Relaxed structures from a DFT study of these cases:
- an O vacancy near the interface of amorphous SiO2 on amorphous InGaZnO4 (model 2)
- an O vacancy with added H near the interface of amorphous SiO2 on amorphous InGaZnO4 (model 2)

They can include metastable forms and reference structures, such as a clean host or a free molecule. Learned potentials proposed many of the starting structures, and made any amorphous part.

A periodic cell (Ga20HIn20O149Si35Zn20, charge +3), relaxed in r2SCAN:
245
Lattice="11 0 0 0 11 0 0 0 26.7144" pbc="T T T"
O 7.008 1.419 0.123
In 0.026 8.985 0.05
O 3.503 9.004 0.057
Zn 9.046 1.117 0.243
In 8.494 5.772 0.155
O 7.301 3.937 0.529
Zn 10.744 3.479 0.618
O 6.803 6.899 0.743
O 6.79 9.464 0.88
Zn 5.933 0.182 1.043
O 9.768 10.482 0.956
Ga 2.567 10.466 1.12
Zn 2.658 7.508 1.199
O 9.715 7.713 1.198
O 3.994 6.238 1.681
O 9.544 2.361 1.757
Zn 2.342 2.509 1.828
O 1.457 9.11 1.786
O 4.244 10.976 1.79
O 1.018 4.04 2.012
O 9.139 5.274 2.12
O 1.627 0.788 2.159
In 8.5 9.193 2.238
Zn 10.722 6.555 2.373
Zn 10.575 0.698 2.458
In 7.926 3.412 2.598
In 5.756 6.655 2.585
O 1.51 6.814 2.927
O 3.551 3.326 2.998
In 2.878 5.251 3.204
O 6.608 1.971 3.315
O 7.504 7.629 3.445
Ga 4.572 10.243 3.489
O 8.961 10.799 3.502
O 6.777 5.064 3.649
Ga 1.641 8.569 3.644
O 3.536 8.742 3.714
O 6.382 10.177 3.742
In 0.09 3.621 3.828
Ga 8.515 5.965 3.856
Zn 4.847 2.389 4.044
O 0.171 1.639 4.24
Zn 1.922 0.814 4.287
Ga 7.385 0.653 4.394
O 9.161 4.069 4.417
O 4.462 6.268 4.429
O 10.091 6.738 4.419
O 3.87 0.627 4.487
O 0.916 10.004 4.608
Zn 10.08 0.094 5.148
O 1.563 4.662 5.08
Zn 6.899 8.677 5.112
Ga 5.753 5.166 5.341
Ga 3.728 7.725 5.467
O 8.625 1.362 5.619
O 4.601 3.65 5.614
O 1.8 7.782 5.55
O 5.034 9.038 5.958
Ga 2.788 3.623 6.112
In 0.258 6.364 6.136
O 6.658 6.782 6.147
O 8.333 9.588 6.064
O 6.161 1.004 6.239
O 2.361 1.813 6.26
In 9.017 3.275 6.413
O 7.048 4.279 6.441
In 4.303 0.099 6.518
Ga 1.098 9.504 6.461
O 10.99 10.998 6.926
O 3.98 6.709 7.069
O 9.549 5.373 7.156
Zn 7.84 0.437 7.258
Zn 6.114 2.735 7.269
O 2.696 9.903 7.266
Ga 0.882 1.529 7.388
O 10.875 3.067 7.408
Ga 7.726 5.849 7.358
Zn 5.553 7.811 7.506
O 10.881 8.35 7.459
Ga 9.07 8.879 7.548
O 2.801 4.121 7.873
O 8.018 2.325 8.113
O 1.084 6.155 8.229
Ga 2.968 5.931 8.359
O 8.196 7.489 8.41
O 4.4 0.673 8.603
Zn 10.975 4.568 8.655
O 8.405 10.2 8.738
Zn 3.331 2.536 8.872
O 5.405 3.108 9.037
O 1.646 1.491 9.071
O 7.144 5.342 9.112
O 5.398 8.798 9.08
In 3.506 9.788 9.19
Ga 0.662 7.871 9.257
O 2.574 7.844 9.643
Ga 8.58 2.784 9.775
Ga 5.608 4.704 9.936
O 4.048 5.724 9.891
Ga 8.696 6.242 9.856
Zn 9.915 10.652 9.916
O 0.555 9.644 10.039
O 9.927 1.584 10.135
O 9.465 4.46 10.165
In 7.116 9.034 10.175
O 10.323 7.136 10.29
In 5.237 1.385 10.452
Ga 0.657 2.108 10.462
O 1.027 3.925 10.8
O 3.657 2.713 10.873
O 7.364 2.228 11.094
Ga 3.612 7.177 11.146
O 3.498 10.712 11.093
O 7.859 7.206 11.232
O 6.141 10.655 11.303
O 8.79 9.828 11.45
Ga 2.729 4.052 11.613
O 5.857 4.809 11.792
In 1.56 10.248 11.787
Zn 10.598 4.756 11.918
O 5.234 7.856 11.87
O 0.816 1.202 12.025
In 7.766 0.494 12.313
O 2.859 5.837 12.269
In 9.615 8.022 12.254
O 2.686 8.46 12.424
In 4.544 9.71 12.627
Zn 6.852 3.427 12.657
In 6.618 6.481 12.784
O 10.718 6.365 12.935
Zn 1.389 7.195 13.146
O 0.161 9.201 13.294
O 6.206 1.808 13.406
O 2.553 3.559 13.408
O 10.33 3.363 13.568
O 8.025 4.679 13.654
In 1.105 2.061 13.867
O 8.059 7.622 13.926
O 2.029 10.934 13.946
O 8.352 0.235 14.199
In 3.352 5.216 14.272
O 5.355 10.518 14.299
Si 9.175 3.953 14.539
O 5.159 6.367 14.489
Si 0.832 10.047 14.529
Si 5.526 1.067 14.678
O 4.084 1.769 14.986
O 10.784 0.118 15.169
O 2.07 6.604 15.19
Si 9.212 10.791 15.434
O 8.432 2.89 15.524
Si 8.017 8.028 15.476
O 9.927 4.867 15.749
Si 5.11 7.433 15.734
O 3.863 8.463 15.656
O 1.238 9.037 15.726
O 1.634 2.619 15.776
O 9.035 9.221 15.795
O 6.473 8.241 15.927
Si 2.365 7.953 16.029
O 6.341 1.374 16.087
Si 3.186 2.505 16.07
O 3.918 4.064 16.231
Si 7.799 1.845 16.568
O 8.501 6.9 16.591
O 8.794 0.597 16.782
Si 9.534 5.783 16.95
O 4.72 6.504 17.03
Si 4.677 4.944 17.398
O 3.284 1.752 17.512
O 6.229 4.532 17.611
O 2.281 7.845 17.68
O 1.029 0.159 18.115
O 7.766 2.531 18.076
O 10.712 6.17 18.059
Si 2.093 1.384 18.512
O 8.75 4.986 18.463
Si 7.329 3.953 18.616
O 3.84 4.761 18.751
O 1.333 2.704 19.057
Si 2.774 8.184 19.134
O 10.191 9.066 19.182
Si 0.316 10.278 19.275
Si 10.093 5.508 19.396
O 3.986 9.236 19.445
O 2.919 0.773 19.783
O 1.684 9.391 19.906
O 2.87 6.892 20.053
O 6.979 4.108 20.153
Si 3.52 5.402 20.198
O 10.764 0.378 20.311
O 10.806 4.404 20.254
Si 3.155 10.32 20.346
Si 1.18 3.464 20.472
O 9.784 6.786 20.556
Si 9.472 8.561 20.579
O 2.366 4.486 20.829
O 7.903 8.677 20.887
O 4.876 5.479 21.049
O 8.282 0.149 21.367
Si 6.188 4.627 21.5
H 9.733 6.433 21.492
Si 9.882 0.052 21.656
O 1.096 2.424 21.669
O 10.23 9.399 21.741
O 3.39 10.399 21.892
Si 7.46 9.87 22.008
O 5.866 9.915 22.092
O 5.71 3.317 22.279
O 7.202 5.57 22.296
O 10.302 1.013 22.842
Si 4.623 10.537 22.965
Si 0.56 2.01 23.145
O 9.587 5.094 23.249
O 5.042 1.04 23.318
O 8.767 7.418 23.288
O 8.069 9.797 23.501
Si 8.193 5.907 23.556
Si 5.297 2.598 23.664
O 0.235 3.347 23.921
O 1.557 1.199 24.106
O 3.905 3.21 24.237
O 0.972 5.831 24.211
O 4.084 9.774 24.244
Si 8.931 8.673 24.342
Si 10.731 4.794 24.382
O 6.478 2.845 24.743
O 3.184 7.292 24.716
O 10.4 9.069 24.773
O 7.599 5.656 24.98
Si 2.05 6.297 25.347
Si 4.023 8.554 25.326
O 5.584 8.155 25.448
Si 1.26 1.236 25.727
O 8.134 8.296 25.696
Si 3.485 3.472 25.786
O 10.203 4.777 25.922
O 2.787 4.918 25.9
O 10.815 1.816 26.142
O 2.399 2.338 26.339
O 1.554 10.759 26.28
Si 6.418 2.898 26.388
O 1.292 7.079 26.534
Si 6.752 8.23 26.535
O 4.812 3.162 26.691

A periodic cell (Ga20HIn20O149Si35Zn20, charge +3), relaxed in r2SCAN:
245
Lattice="11 0 0 0 11 0 0 0 26.7144" pbc="T T T"
O 4.779 3.104 0.021
O 6.986 1.404 0.113
O 3.434 8.945 0.054
In 0.003 8.97 0.056
In 8.487 5.762 0.174
Zn 9.018 1.107 0.257
O 7.273 3.932 0.526
Zn 10.722 3.437 0.667
O 6.764 6.874 0.722
O 6.754 9.441 0.841
O 9.723 10.451 0.945
Zn 5.894 0.16 1.004
Ga 2.532 10.437 1.112
Zn 2.6 7.464 1.193
O 9.666 7.683 1.166
O 3.973 6.237 1.697
O 9.504 2.328 1.782
O 1.413 9.089 1.788
O 4.217 10.939 1.769
Zn 2.312 2.48 1.856
O 0.998 4.012 2.04
O 9.121 5.26 2.134
O 1.601 0.757 2.158
In 8.456 9.189 2.23
Zn 10.692 6.556 2.376
Zn 10.552 0.679 2.473
In 7.909 3.41 2.615
In 5.738 6.646 2.591
O 1.488 6.798 2.922
O 3.536 3.314 2.997
In 2.868 5.239 3.217
O 6.597 1.97 3.328
O 7.49 7.622 3.436
Ga 4.565 10.233 3.478
O 8.955 10.783 3.504
Ga 1.629 8.555 3.65
O 6.769 5.061 3.66
O 3.523 8.737 3.71
O 6.381 10.173 3.718
In 0.088 3.614 3.869
Ga 8.504 5.958 3.875
Zn 4.838 2.39 4.048
O 0.17 1.626 4.248
Zn 1.916 0.801 4.298
Ga 7.377 0.651 4.403
O 9.154 4.069 4.433
O 4.459 6.262 4.434
O 10.082 6.739 4.422
O 3.866 0.619 4.476
O 0.908 9.995 4.614
O 1.568 4.662 5.092
Zn 6.904 8.678 5.111
Zn 10.073 0.08 5.16
Ga 5.751 5.168 5.358
Ga 3.731 7.727 5.466
O 1.802 7.775 5.547
O 8.63 1.361 5.621
O 4.601 3.649 5.616
O 5.041 9.041 5.944
Ga 2.793 3.624 6.13
In 0.256 6.369 6.147
O 6.671 6.782 6.149
O 8.345 9.582 6.061
O 6.173 0.998 6.232
O 2.369 1.813 6.263
In 9.023 3.274 6.43
In 4.307 0.105 6.513
O 7.048 4.279 6.456
Ga 1.103 9.507 6.467
O 0.002 0.004 6.936
O 3.998 6.712 7.064
O 9.557 5.375 7.16
Zn 7.854 0.438 7.266
Zn 6.128 2.727 7.282
O 2.709 9.9 7.26
Ga 0.895 1.533 7.403
O 10.894 3.078 7.407
Ga 7.735 5.851 7.372
Zn 5.564 7.823 7.503
O 10.892 8.352 7.46
Ga 9.078 8.877 7.553
O 2.821 4.131 7.887
O 8.034 2.324 8.123
O 1.104 6.161 8.229
Ga 2.993 5.947 8.368
O 8.205 7.49 8.418
O 4.414 0.688 8.592
Zn 0.005 4.571 8.669
O 8.426 10.203 8.738
Zn 3.352 2.552 8.893
O 1.667 1.509 9.083
O 5.431 3.112 9.052
O 7.184 5.331 9.129
O 5.424 8.823 9.069
In 3.523 9.802 9.187
Ga 0.694 7.881 9.26
O 2.609 7.843 9.627
Ga 8.608 2.793 9.784
O 4.102 5.746 9.88
Ga 8.732 6.245 9.866
Zn 9.946 10.656 9.908
Ga 5.644 4.705 9.959
O 0.601 9.66 10.036
O 9.958 1.591 10.13
O 9.505 4.465 10.175
In 7.136 9.032 10.189
O 10.349 7.158 10.283
In 5.259 1.387 10.453
Ga 0.681 2.127 10.479
O 1.06 3.942 10.813
O 3.692 2.733 10.891
O 7.401 2.241 11.107
Ga 3.667 7.194 11.135
O 3.538 10.741 11.081
O 7.906 7.213 11.244
O 6.18 10.669 11.304
O 8.832 9.838 11.44
Ga 2.758 4.07 11.634
O 5.906 4.824 11.813
In 1.6 10.283 11.787
O 5.297 7.876 11.852
O 0.841 1.231 12.047
Zn 10.638 4.761 11.955
In 7.808 0.502 12.32
O 2.917 5.863 12.26
In 9.668 8.043 12.258
O 2.741 8.487 12.398
In 4.581 9.722 12.619
Zn 6.901 3.442 12.678
In 6.684 6.5 12.806
O 10.779 6.392 12.925
Zn 1.444 7.234 13.163
O 0.238 9.209 13.308
O 6.309 1.804 13.437
O 2.583 3.613 13.432
O 10.378 3.388 13.601
O 8.069 4.688 13.691
In 1.165 2.094 13.895
O 8.162 7.641 13.943
O 2.085 10.976 13.939
O 8.349 0.029 14.189
In 3.428 5.279 14.261
O 5.336 10.548 14.295
O 5.246 6.424 14.485
Si 0.903 10.079 14.532
Si 9.211 3.947 14.583
Si 5.572 1.079 14.69
O 4.169 1.861 14.988
O 10.817 0.131 15.149
O 2.143 6.676 15.163
Si 9.258 10.759 15.43
O 8.459 2.813 15.482
Si 8.117 8.007 15.503
O 3.958 8.503 15.643
Si 5.212 7.486 15.738
O 1.339 9.102 15.744
O 1.715 2.612 15.808
O 9.921 4.809 15.838
O 6.575 8.303 15.912
O 9.175 9.18 15.884
Si 2.461 8.003 16.033
O 6.385 1.319 16.105
Si 3.275 2.602 16.074
O 3.945 4.19 16.189
Si 7.834 1.815 16.579
O 8.537 6.859 16.602
O 8.839 0.567 16.772
O 4.861 6.56 17.038
Si 9.53 5.722 17.056
Si 4.685 5.012 17.417
H 10.131 9.174 17.416
O 3.477 1.994 17.569
O 6.181 4.466 17.671
O 2.428 7.861 17.672
O 1.254 0.399 18.006
O 7.79 2.51 18.072
O 10.673 6.128 18.165
O 10.618 9.167 18.262
Si 2.27 1.572 18.534
O 8.701 4.956 18.493
Si 7.326 3.917 18.641
O 3.769 4.888 18.724
Si 0.427 10.356 18.918
O 1.432 2.831 19.087
Si 2.808 8.252 19.149
Si 9.984 5.575 19.542
O 4.021 9.292 19.53
O 3.055 0.878 19.79
O 1.703 9.499 19.774
O 10.635 0.178 20.05
O 2.866 6.979 20.102
O 6.962 4.03 20.186
Si 3.48 5.472 20.207
O 10.765 4.421 20.304
Si 3.135 10.402 20.344
Si 1.153 3.547 20.506
O 9.449 6.705 20.559
O 2.347 4.565 20.886
O 4.871 5.482 21.02
O 7.55 8.524 21.214
O 8.198 0.034 21.27
Si 9.813 10.816 21.401
Si 6.143 4.594 21.487
Si 9.016 7.931 21.52
O 10.054 9.173 21.582
O 1.068 2.439 21.656
O 3.216 10.468 21.919
Si 7.28 9.927 22.044
O 5.714 10.143 22.158
O 5.635 3.31 22.299
O 7.158 5.54 22.312
O 10.362 0.736 22.593
Si 0.448 1.867 23.042
Si 4.415 10.622 23.023
O 8.81 7.446 23.152
O 9.568 5.091 23.309
O 4.778 1.114 23.484
Si 8.174 5.833 23.536
O 7.96 9.826 23.529
Si 5.191 2.66 23.707
O 10.889 3.119 23.855
O 1.468 1.173 24.083
O 3.941 9.727 24.243
O 3.858 3.377 24.29
O 0.997 5.546 24.272
Si 10.668 4.611 24.405
Si 8.868 8.773 24.367
O 3.113 7.207 24.734
O 6.416 2.873 24.755
O 10.352 9.083 24.758
O 7.596 5.775 24.974
Si 3.935 8.5 25.315
Si 1.997 6.199 25.391
O 5.512 8.14 25.425
O 8.064 8.268 25.642
Si 1.218 1.211 25.709
Si 3.449 3.474 25.857
O 10.135 4.664 25.944
O 2.76 4.909 26.091
O 10.792 1.781 26.189
O 2.365 2.305 26.32
O 1.521 10.731 26.265
Si 6.385 2.884 26.401
O 1.202 7.043 26.515
Si 6.685 8.197 26.511

A periodic cell (Ga20HIn20O149Si35Zn20, charge +1), relaxed in r2SCAN:
245
Lattice="11 0 0 0 11 0 0 0 26.7144" pbc="T T T"
O 6.967 1.405 0.11
In 8.394 5.74 0.095
In 0.017 9.015 0.088
O 3.543 9.056 0.136
Zn 9.002 1.128 0.24
O 7.246 3.908 0.488
Zn 10.708 3.489 0.633
O 6.714 6.881 0.726
O 6.85 9.467 0.863
Zn 5.908 0.137 1.004
O 9.754 10.522 0.985
Ga 2.553 10.517 1.115
Zn 2.682 7.562 1.247
O 9.739 7.785 1.288
O 3.969 6.235 1.683
O 4.236 0.029 1.804
O 9.508 2.377 1.771
Zn 2.336 2.545 1.752
O 1.459 9.162 1.812
O 0.996 4.06 2.021
O 9.066 5.298 2.084
O 1.621 0.838 2.154
In 8.504 9.209 2.275
Zn 10.706 6.533 2.361
Zn 10.556 0.719 2.453
In 7.88 3.417 2.581
In 5.726 6.651 2.593
O 3.543 3.333 2.947
O 1.491 6.825 2.933
In 2.847 5.245 3.197
O 6.589 1.978 3.344
O 7.473 7.624 3.45
Ga 4.56 10.251 3.481
O 8.938 10.809 3.533
O 6.745 5.052 3.639
Ga 1.625 8.577 3.646
O 3.529 8.744 3.707
O 6.367 10.174 3.741
In 0.065 3.613 3.826
Ga 8.487 5.959 3.838
Zn 4.809 2.39 4.018
O 0.154 1.633 4.24
Zn 1.908 0.821 4.278
Ga 7.354 0.657 4.425
O 9.133 4.055 4.396
O 4.438 6.256 4.415
O 10.071 6.71 4.41
O 3.852 0.623 4.492
O 0.907 10.007 4.615
O 1.545 4.642 5.079
Zn 6.881 8.669 5.115
Zn 10.076 0.089 5.154
Ga 5.723 5.139 5.335
Ga 3.714 7.714 5.457
O 1.785 7.774 5.542
O 8.621 1.341 5.641
O 4.558 3.64 5.588
O 5.026 9.015 5.957
Ga 2.762 3.614 6.137
In 0.239 6.339 6.125
O 6.644 6.732 6.125
O 8.307 9.564 6.09
O 6.167 0.963 6.229
O 2.349 1.798 6.279
In 9.018 3.244 6.41
O 7.029 4.224 6.414
In 4.294 0.078 6.516
Ga 1.08 9.481 6.464
O 10.976 10.972 6.932
O 3.973 6.671 7.028
O 9.541 5.311 7.114
Zn 7.849 0.387 7.283
Zn 6.138 2.684 7.272
Ga 7.723 5.794 7.331
O 2.684 9.882 7.256
Ga 0.879 1.487 7.416
O 10.876 3.022 7.406
O 10.859 8.318 7.44
Zn 5.559 7.753 7.491
Ga 9.038 8.835 7.574
O 2.798 4.113 7.896
O 8.036 2.27 8.127
O 1.058 6.097 8.182
Ga 2.963 5.951 8.359
O 8.191 7.404 8.363
O 4.403 0.629 8.585
Zn 10.978 4.513 8.652
O 8.365 10.128 8.777
Zn 3.326 2.507 8.872
O 5.395 3.068 9.008
O 1.647 1.442 9.094
O 7.183 5.243 9.081
O 5.405 8.751 9.051
Ga 0.652 7.818 9.226
In 3.521 9.722 9.171
O 2.565 7.75 9.541
Ga 8.595 2.714 9.8
O 4.156 5.756 9.81
Ga 8.702 6.184 9.825
Ga 5.641 4.649 9.928
O 0.508 9.583 10.027
Zn 9.84 10.575 9.992
O 9.492 4.394 10.144
O 9.941 1.51 10.189
O 10.319 7.079 10.245
In 7.029 8.96 10.289
In 5.265 1.345 10.424
Ga 0.676 1.998 10.528
O 3.68 2.644 10.854
O 1.031 3.812 10.856
O 7.348 2.186 11.091
Ga 3.684 7.093 11.115
O 3.484 10.611 11.056
O 7.869 7.135 11.191
O 6.104 10.638 11.315
O 8.739 9.751 11.511
Ga 2.731 3.918 11.664
In 1.56 10.126 11.746
O 5.886 4.756 11.768
Zn 10.577 4.695 11.907
O 5.288 7.874 11.858
O 0.902 1.111 12.114
O 2.962 5.699 12.225
In 9.642 7.96 12.253
O 2.696 8.28 12.268
In 7.683 0.437 12.389
Zn 6.916 3.406 12.673
In 4.403 9.664 12.733
In 6.663 6.438 12.781
O 10.75 6.311 12.868
Zn 1.442 7.066 13.138
O 0.292 9.07 13.311
O 2.589 3.438 13.446
O 6.228 1.816 13.466
O 10.335 3.499 13.636
O 8.054 4.759 13.565
O 2.439 10.484 13.815
O 8.983 0.741 13.865
In 0.94 2.124 13.896
O 8.135 7.603 13.852
In 3.456 5.119 14.242
O 5.562 10.468 14.215
O 5.24 6.288 14.434
Si 1.129 9.861 14.495
Si 9.164 4.128 14.594
Si 5.626 0.993 14.735
O 0.167 0.083 15.012
O 2.137 6.52 15.06
O 4.183 1.608 15.172
Si 9.527 10.997 15.154
Si 8.128 8.143 15.372
O 8.965 9.51 15.364
O 8.306 3.054 15.463
O 1.643 2.472 15.748
O 9.832 5.057 15.787
Si 5.27 7.276 15.752
O 3.972 8.243 15.756
O 6.564 8.204 15.823
O 1.394 8.925 15.787
O 6.6 1.152 16.041
Si 3.184 2.446 16.095
Si 2.451 7.75 16.074
O 3.854 4.037 16.16
O 9.193 0.799 16.513
Si 7.981 1.863 16.494
O 8.8 7.267 16.548
O 5.122 6.241 16.996
Si 9.337 5.867 17.097
Si 4.649 4.764 17.429
O 3.253 1.946 17.623
O 2.367 7.396 17.653
O 5.899 3.875 17.843
O 8.217 5.072 17.945
O 7.962 2.416 18.015
O 10.472 6.255 18.227
O 0.802 0.779 18.411
Si 7.371 3.82 18.513
O 3.659 4.864 18.683
Si 2.15 1.693 18.753
Si 2.214 7.728 19.228
O 1.545 3.091 19.307
O 10.09 9.726 19.352
O 2.463 9.286 19.548
Si 10.895 0.172 19.607
Si 0.197 6.543 19.626
O 3.059 0.882 19.834
O 7.312 3.857 20.124
O 3.3 6.966 20.149
Si 3.813 5.439 20.194
O 9.794 1.155 20.296
O 0.389 5.173 20.48
Si 2.495 10.56 20.564
Si 1.422 3.899 20.695
O 5.319 5.434 20.707
O 10.076 7.505 20.747
Si 9.432 9.117 20.712
O 0.942 10.882 20.823
O 7.844 9.012 20.99
O 2.847 4.536 21.12
Si 6.477 4.507 21.35
H 9.828 7.091 21.617
Si 9.354 0.692 21.805
O 1.001 2.82 21.8
O 7.744 0.521 21.912
O 9.879 10.101 21.927
O 3.238 10.337 21.942
O 5.784 3.356 22.235
O 7.429 5.476 22.199
Si 7.276 9.978 22.241
O 5.694 9.801 22.293
O 9.979 1.646 22.927
Si 4.441 10.568 22.98
O 4.892 1.096 23.218
Si 0.461 2.266 23.211
O 8.91 7.357 23.3
O 9.679 4.962 23.379
Si 8.301 5.825 23.512
Si 5.269 2.625 23.569
O 7.888 9.666 23.704
O 1.324 1.166 24.034
O 3.899 3.29 24.165
O 0.547 3.493 24.238
O 0.952 6.028 24.276
Si 8.92 8.607 24.385
O 3.951 9.936 24.369
Si 10.819 4.891 24.515
O 6.428 2.783 24.704
O 3.229 7.369 24.783
O 10.354 9.101 24.834
O 7.581 5.602 24.893
Si 2.083 6.386 25.39
O 5.606 8.309 25.435
Si 4.026 8.667 25.37
Si 1.185 1.247 25.672
Si 3.445 3.498 25.706
O 8.177 8.093 25.748
O 2.774 4.957 25.881
O 10.239 4.896 26.042
O 10.761 1.823 26.179
O 2.355 2.352 26.248
Si 6.359 2.868 26.337
O 1.532 10.791 26.271
Si 6.761 8.223 26.532
O 4.756 3.154 26.637
O 1.329 7.146 26.595

A periodic cell (Ga20HIn20O149Si35Zn20, charge +1), relaxed in r2SCAN:
245
Lattice="11 0 0 0 11 0 0 0 26.7144" pbc="T T T"
O 6.97 1.449 0.123
In 8.399 5.791 0.102
In 10.986 9.047 0.07
O 3.513 9.079 0.133
Zn 9.008 1.159 0.237
O 7.242 3.954 0.51
Zn 10.706 3.524 0.626
O 6.717 6.925 0.743
O 6.787 9.502 0.917
Zn 5.902 0.205 1.033
O 9.737 10.549 0.994
Ga 2.535 10.538 1.115
Zn 2.655 7.581 1.242
O 9.719 7.802 1.277
Zn 2.333 2.564 1.75
O 3.955 6.265 1.686
O 4.218 0.055 1.805
O 9.513 2.408 1.778
O 1.436 9.185 1.811
O 0.998 4.081 2.021
O 9.066 5.325 2.096
O 1.607 0.861 2.156
In 8.484 9.23 2.272
Zn 10.691 6.564 2.363
Zn 10.544 0.738 2.457
In 7.875 3.441 2.582
In 5.716 6.673 2.596
O 3.542 3.353 2.943
O 1.478 6.844 2.934
In 2.836 5.263 3.192
O 6.581 1.991 3.335
O 7.464 7.645 3.461
Ga 4.546 10.268 3.477
O 8.925 10.822 3.54
O 6.738 5.071 3.643
Ga 1.615 8.597 3.644
O 3.517 8.762 3.713
In 0.051 3.627 3.814
Ga 8.478 5.981 3.845
O 6.349 10.193 3.761
Zn 4.802 2.405 4.015
O 0.145 1.65 4.249
Zn 1.899 0.837 4.276
Ga 7.343 0.674 4.427
O 9.126 4.073 4.403
O 4.429 6.271 4.418
O 10.06 6.734 4.42
O 3.841 0.64 4.492
O 0.898 10.023 4.619
O 1.535 4.652 5.08
Zn 6.869 8.687 5.121
Zn 10.068 0.103 5.156
Ga 5.715 5.151 5.335
Ga 3.704 7.725 5.46
O 1.776 7.787 5.544
O 8.611 1.352 5.643
O 4.551 3.651 5.589
O 5.015 9.023 5.97
Ga 2.754 3.624 6.137
In 0.236 6.346 6.122
O 6.638 6.74 6.133
O 8.293 9.577 6.104
O 6.157 0.976 6.231
O 2.346 1.806 6.286
In 9.012 3.253 6.411
O 7.023 4.233 6.417
In 4.282 0.089 6.513
Ga 1.071 9.489 6.466
O 10.966 10.978 6.936
O 3.962 6.678 7.032
O 9.535 5.319 7.124
Zn 7.842 0.391 7.283
Zn 6.134 2.692 7.27
Ga 7.716 5.8 7.336
O 2.674 9.891 7.261
Ga 0.873 1.491 7.418
O 10.867 3.024 7.411
O 10.853 8.323 7.445
Zn 5.55 7.757 7.495
Ga 9.034 8.84 7.579
O 2.795 4.115 7.9
O 8.032 2.272 8.131
O 1.054 6.101 8.182
Ga 2.959 5.952 8.364
O 8.188 7.409 8.374
O 4.403 0.623 8.588
Zn 10.966 4.52 8.644
O 8.361 10.132 8.787
Zn 3.323 2.506 8.871
O 5.392 3.066 9.009
O 1.644 1.442 9.096
O 7.18 5.245 9.086
O 5.401 8.734 9.068
Ga 0.65 7.816 9.226
In 3.522 9.715 9.168
O 2.563 7.746 9.549
Ga 8.593 2.708 9.805
O 4.151 5.749 9.817
Ga 8.703 6.18 9.827
Ga 5.639 4.645 9.931
O 0.504 9.577 10.031
Zn 9.84 10.574 9.998
O 9.49 4.389 10.148
O 9.939 1.507 10.199
O 10.323 7.071 10.251
In 7.038 8.955 10.285
In 5.268 1.337 10.419
Ga 0.676 1.994 10.532
O 3.682 2.632 10.855
O 1.035 3.803 10.872
O 7.345 2.173 11.098
Ga 3.689 7.086 11.121
O 3.489 10.597 11.058
O 7.874 7.13 11.196
O 6.104 10.629 11.32
O 8.741 9.744 11.518
Ga 2.737 3.906 11.669
In 1.566 10.114 11.743
O 5.883 4.746 11.773
Zn 10.574 4.685 11.907
O 5.291 7.859 11.875
O 0.907 1.098 12.114
O 2.967 5.687 12.238
In 9.648 7.952 12.255
O 2.7 8.269 12.278
In 7.679 0.424 12.398
Zn 6.91 3.391 12.675
In 4.416 9.658 12.733
In 6.676 6.424 12.78
O 10.756 6.299 12.873
Zn 1.453 7.038 13.129
O 0.294 9.063 13.31
O 6.221 1.811 13.489
O 2.615 3.412 13.451
O 10.337 3.468 13.622
O 8.063 4.739 13.554
O 2.444 10.48 13.815
O 8.981 0.729 13.873
In 0.952 2.111 13.895
O 8.145 7.59 13.858
In 3.48 5.091 14.244
O 5.591 10.447 14.221
O 5.265 6.255 14.444
Si 1.133 9.854 14.487
Si 9.173 4.106 14.583
Si 5.64 0.97 14.754
O 0.172 0.07 15.017
O 2.165 6.495 15.075
O 4.185 1.539 15.217
Si 9.53 10.987 15.16
Si 8.155 8.119 15.383
O 8.969 9.501 15.375
O 8.309 3.048 15.469
O 4.002 8.238 15.734
O 1.654 2.461 15.751
O 9.865 5.033 15.754
Si 5.29 7.253 15.751
O 1.414 8.914 15.777
O 6.593 8.163 15.853
O 6.612 1.143 16.063
Si 3.192 2.411 16.112
Si 2.481 7.748 16.052
O 3.901 3.984 16.158
O 9.207 0.795 16.519
Si 7.995 1.86 16.509
O 8.855 7.244 16.539
O 5.092 6.232 17.003
Si 9.416 5.845 17.079
Si 4.677 4.734 17.424
O 3.208 1.918 17.653
O 2.422 7.454 17.653
O 5.955 3.902 17.862
O 7.986 2.414 18.033
O 8.299 5.063 17.952
O 10.606 6.198 18.147
O 0.751 0.734 18.328
Si 7.431 3.835 18.533
Si 2.018 1.721 18.711
O 3.654 4.793 18.656
O 1.404 3.111 19.248
Si 2.188 7.607 19.228
O 9.79 9.785 19.209
Si 10.829 0.02 19.463
O 3.028 9.216 19.602
Si 0.059 6.588 19.654
H 3.962 8.97 19.724
O 2.864 0.965 19.901
O 7.369 3.889 20.144
O 3.295 6.865 20.136
Si 3.806 5.324 20.18
O 10.033 1.131 20.338
O 0.961 10.269 20.421
O 0.397 5.218 20.477
O 10.005 7.511 20.48
Si 9.36 8.996 20.615
Si 2.509 10.569 20.572
Si 1.344 3.896 20.664
O 5.308 5.37 20.684
O 7.77 8.969 20.98
O 2.824 4.428 21.079
Si 6.505 4.515 21.367
O 7.793 0.507 21.771
Si 9.416 0.605 21.761
O 0.94 2.806 21.771
O 9.886 10.009 21.816
O 3.175 10.448 21.987
O 5.815 3.342 22.232
O 7.362 5.53 22.243
O 5.653 9.892 22.211
Si 7.262 9.998 22.177
O 9.989 1.541 22.934
Si 4.438 10.625 23.001
Si 0.423 2.269 23.203
O 4.892 1.136 23.277
O 9.631 5.029 23.389
O 8.823 7.45 23.363
Si 8.275 5.923 23.525
Si 5.287 2.672 23.59
O 7.84 9.771 23.673
O 1.342 1.212 24.029
O 3.918 3.353 24.171
O 0.47 3.509 24.208
O 0.946 6.032 24.27
Si 8.866 8.71 24.387
O 3.951 9.939 24.356
Si 10.78 4.926 24.501
O 6.444 2.836 24.721
O 3.209 7.391 24.778
O 10.302 9.225 24.833
O 7.568 5.672 24.921
Si 2.061 6.406 25.387
Si 4.007 8.68 25.376
O 5.582 8.325 25.456
Si 1.189 1.281 25.667
Si 3.449 3.538 25.712
O 8.148 8.238 25.782
O 2.765 4.989 25.895
O 10.234 4.926 26.044
O 10.766 1.852 26.181
O 2.359 2.387 26.242
O 1.532 10.825 26.265
Si 6.364 2.915 26.353
O 4.757 3.19 26.645
O 1.305 7.178 26.585
Si 6.735 8.276 26.56
